Relaxed structures: Ag6Sn5

One point defect at a time was put into Ag6Sn5: Sn vacancy (site 3 of 3); Ag interstitial. The perfect cell has 44 atoms. Its lattice was held, and the atoms relaxed.

Ag6Sn5 (C2/c), relaxed in r2SCAN:
{"group": "C2/c", "cell": {"a": 12.059, "b": 7.808, "c": 10.625, "beta": 99.86}, "sites": [["Ag", "4a", 0, 0, 0], ["Ag", "4e", 0, 0.1583, 0.25], ["Ag", "8f", 0.1012, 0.4756, 0.2009], ["Ag", "8f", 0.195, 0.0117, 0.8912], ["Sn", "4e", 0, 0.2043, 0.75], ["Sn", "8f", 0.1134, 0.3336, 0.4721], ["Sn", "8f", 0.2159, 0.1529, 0.1433]]}

Ag6Sn5 (C2/c), relaxed in PBEsol:
{"group": "C2/c", "cell": {"a": 11.934, "b": 7.728, "c": 10.526, "beta": 99.93}, "sites": [["Ag", "4a", 0, 0, 0], ["Ag", "4e", 0, 0.157, 0.25], ["Ag", "8f", 0.102, 0.474, 0.2025], ["Ag", "8f", 0.1953, 0.0102, 0.8912], ["Sn", "4e", 0, 0.2051, 0.75], ["Sn", "8f", 0.1107, 0.335, 0.4728], ["Sn", "8f", 0.2147, 0.1528, 0.1429]]}

A neutral Sn vacancy (site 3 of 3) in Ag6Sn5 (C2/c), 44-atom cell, relaxed in r2SCAN:
43
Lattice="0 -7.8077 0 -4.179 3.9038 -10.4812 12.0588 0 0.0365" pbc="T T T"
Ag 1.855 0.006 -10.424
Ag 7.861 3.84 -10.429
Sn 6.701 -1.311 -10.218
Sn 0.545 2.644 -10.192
Ag 5.268 -3.924 -9.401
Ag -0.719 -0.088 -9.354
Sn 4.234 1.223 -8.904
Ag -3.342 -0.253 -8.436
Ag 2.719 -4.088 -8.223
Sn 7.514 2.353 -7.973
Sn 1.301 -1.603 -7.883
Ag 7.301 -2.657 -7.78
Ag 1.36 1.254 -7.819
Ag -0.043 -4.082 -7.507
Ag 6.182 -0.062 -7.174
Sn -1.43 1.182 -6.782
Sn 4.63 -2.716 -6.628
Ag 3.444 -0.17 -6.475
Ag 9.461 -4.041 -6.363
Sn 8.653 -1.307 -5.681
Sn 2.472 -5.189 -5.525
Ag 6.946 -3.888 -5.162
Ag 0.939 0.077 -5.212
Sn -0.484 -2.58 -5.072
Sn 5.353 1.305 -4.838
Ag -1.584 0.19 -4.035
Ag 4.443 -3.782 -3.913
Sn 3.276 -1.184 -3.781
Sn 9.233 -5.096 -3.677
Ag 7.725 0.089 -3.372
Ag 1.723 -3.743 -3.198
Ag 0.515 -1.212 -2.669
Ag 6.557 -5.172 -2.57
Sn 0.472 -6.196 -2.395
Sn 6.544 -2.329 -2.382
Ag 11.142 -3.61 -2.2
Ag 5.163 0.197 -2.127
Sn 3.614 -5.137 -1.453
Sn 9.612 -1.189 -1.535
Ag 8.66 -3.948 -0.954
Ag 2.58 0.028 -1.013
Sn 1.39 -2.623 -0.306
Sn 7.268 -6.579 -0.23

A neutral Sn vacancy (site 3 of 3) in Ag6Sn5 (C2/c), 44-atom cell, relaxed in PBEsol:
43
Lattice="0 -7.7282 0 -4.1285 3.8641 -10.3781 11.9344 0 0.0277" pbc="T T T"
Ag 1.834 0.033 -10.363
Ag 7.792 3.817 -10.324
Sn 6.576 -1.285 -10.095
Sn 0.499 2.629 -10.081
Ag 5.237 -3.91 -9.264
Ag -0.694 -0.097 -9.248
Sn 4.154 1.198 -8.856
Ag -3.28 -0.257 -8.324
Ag 2.682 -4.038 -8.185
Sn 1.289 -1.59 -7.777
Ag 1.381 1.223 -7.768
Sn 7.428 2.303 -7.834
Ag 7.298 -2.653 -7.738
Ag -0.005 -4.069 -7.384
Ag 6.085 -0.133 -7.218
Sn -1.388 1.173 -6.711
Sn 4.603 -2.687 -6.61
Ag 3.427 -0.137 -6.371
Ag 9.395 -3.967 -6.292
Sn 8.432 -1.292 -5.558
Sn 2.341 -5.12 -5.465
Ag 0.935 0.066 -5.155
Ag 6.883 -3.849 -5.134
Sn -0.442 -2.561 -4.99
Sn 5.42 1.287 -4.864
Ag 4.371 -3.787 -3.96
Ag -1.581 0.153 -4.028
Sn 9.144 -5.043 -3.655
Sn 3.22 -1.182 -3.723
Ag 7.685 0.136 -3.216
Ag 1.732 -3.662 -3.119
Ag 6.448 -5.106 -2.555
Ag 0.474 -1.195 -2.608
Sn 6.45 -2.3 -2.475
Sn 0.482 -6.129 -2.441
Ag 11.052 -3.605 -2.147
Ag 5.105 0.191 -2.117
Sn 9.578 -1.175 -1.49
Sn 3.621 -5.071 -1.44
Ag 8.543 -3.874 -1.016
Ag 2.54 0.055 -1.038
Sn 7.25 -6.502 -0.26
Sn 1.391 -2.59 -0.285

A neutral Ag interstitial in Ag6Sn5 (C2/c), 44-atom cell, relaxed in r2SCAN:
45
Lattice="0 -7.8077 0 -4.179 3.9038 -10.4812 12.0588 0 0.0365" pbc="T T T"
Sn 6.488 -1.25 -10.16
Sn 0.332 2.672 -10.032
Ag 5.311 -3.98 -9.361
Ag -0.735 0.001 -9.392
Sn -1.788 -2.665 -8.98
Sn 4.185 1.192 -8.955
Sn 1.375 -1.605 -8.29
Ag -3.309 -0.166 -8.326
Ag 2.759 -4.167 -8.24
Ag 7.494 -2.656 -7.889
Sn 7.366 2.31 -7.886
Ag 1.399 1.21 -7.796
Ag 0.085 -4.068 -7.286
Ag 6.106 -0.179 -7.323
Sn 4.818 -2.75 -6.774
Sn -1.377 1.182 -6.723
Ag 9.477 -4.074 -6.432
Ag 3.462 -0.226 -6.422
Ag 2.057 -2.696 -5.706
Sn 8.389 -1.295 -5.517
Sn 2.36 -5.5 -5.289
Ag 0.854 -0.124 -5.278
Ag 6.985 -3.92 -5.208
Sn 5.483 1.258 -4.898
Sn -0.748 -2.621 -4.841
Ag 4.404 -3.835 -4.121
Ag 10.42 0.127 -4.022
Sn 9.279 -5.096 -3.725
Sn 3.396 -1.135 -3.599
Ag 7.78 0.202 -3.141
Ag 1.849 -3.647 -2.959
Sn 0.506 -6.19 -2.669
Sn 6.497 -2.299 -2.695
Ag 6.494 -5.144 -2.588
Ag 0.463 -1.209 -2.611
Ag -0.845 -3.716 -2.125
Ag 5.281 0.188 -1.867
Sn 3.744 -5.1 -1.476
Sn 9.694 -1.198 -1.484
Ag 8.591 -3.82 -1.119
Ag 2.543 0.125 -1.131
Sn 7.444 -6.442 -0.206
Sn 1.32 -2.56 -0.237
Ag 6.008 -3.672 -0.102
Ag 12.035 -7.762 0

A neutral Ag interstitial in Ag6Sn5 (C2/c), 44-atom cell, relaxed in PBEsol:
45
Lattice="0 -7.7282 0 -4.1285 3.8641 -10.3781 11.9344 0 0.0277" pbc="T T T"
Sn 6.459 -1.247 -10.084
Sn 0.406 2.659 -9.959
Ag 5.273 -3.952 -9.255
Ag -0.725 0.022 -9.302
Sn -1.782 -2.642 -8.881
Sn 4.125 1.173 -8.874
Ag -3.269 -0.178 -8.253
Ag 2.73 -4.116 -8.175
Sn 1.34 -1.594 -8.201
Ag 7.417 -2.643 -7.811
Sn 7.306 2.275 -7.777
Ag 1.391 1.193 -7.727
Ag 6.042 -0.201 -7.293
Ag 0.091 -4.046 -7.208
Sn 4.77 -2.732 -6.705
Sn -1.355 1.169 -6.663
Ag 9.39 -4.017 -6.361
Ag 3.444 -0.21 -6.355
Ag 2.062 -2.666 -5.666
Sn 8.255 -1.254 -5.462
Sn 2.346 -5.446 -5.249
Ag 6.919 -3.865 -5.15
Ag 0.852 -0.122 -5.237
Sn 5.497 1.249 -4.885
Sn -0.707 -2.59 -4.807
Ag 4.358 -3.784 -4.071
Ag 10.312 0.115 -4
Sn 9.171 -5.046 -3.686
Sn 3.325 -1.108 -3.57
Ag 7.711 0.213 -3.083
Ag 1.803 -3.628 -2.972
Sn 0.467 -6.125 -2.605
Ag 6.42 -5.075 -2.57
Sn 6.426 -2.262 -2.638
Ag 0.474 -1.188 -2.596
Ag 11.088 -3.649 -2.082
Ag 5.201 0.215 -1.899
Sn 3.697 -5.036 -1.469
Sn 9.614 -1.179 -1.469
Ag 8.506 -3.787 -1.112
Ag 2.522 0.116 -1.101
Sn 1.296 -2.555 -0.257
Sn 7.376 -6.402 -0.229
Ag 5.95 -3.673 -0.09
Ag 11.917 -7.703 0.004
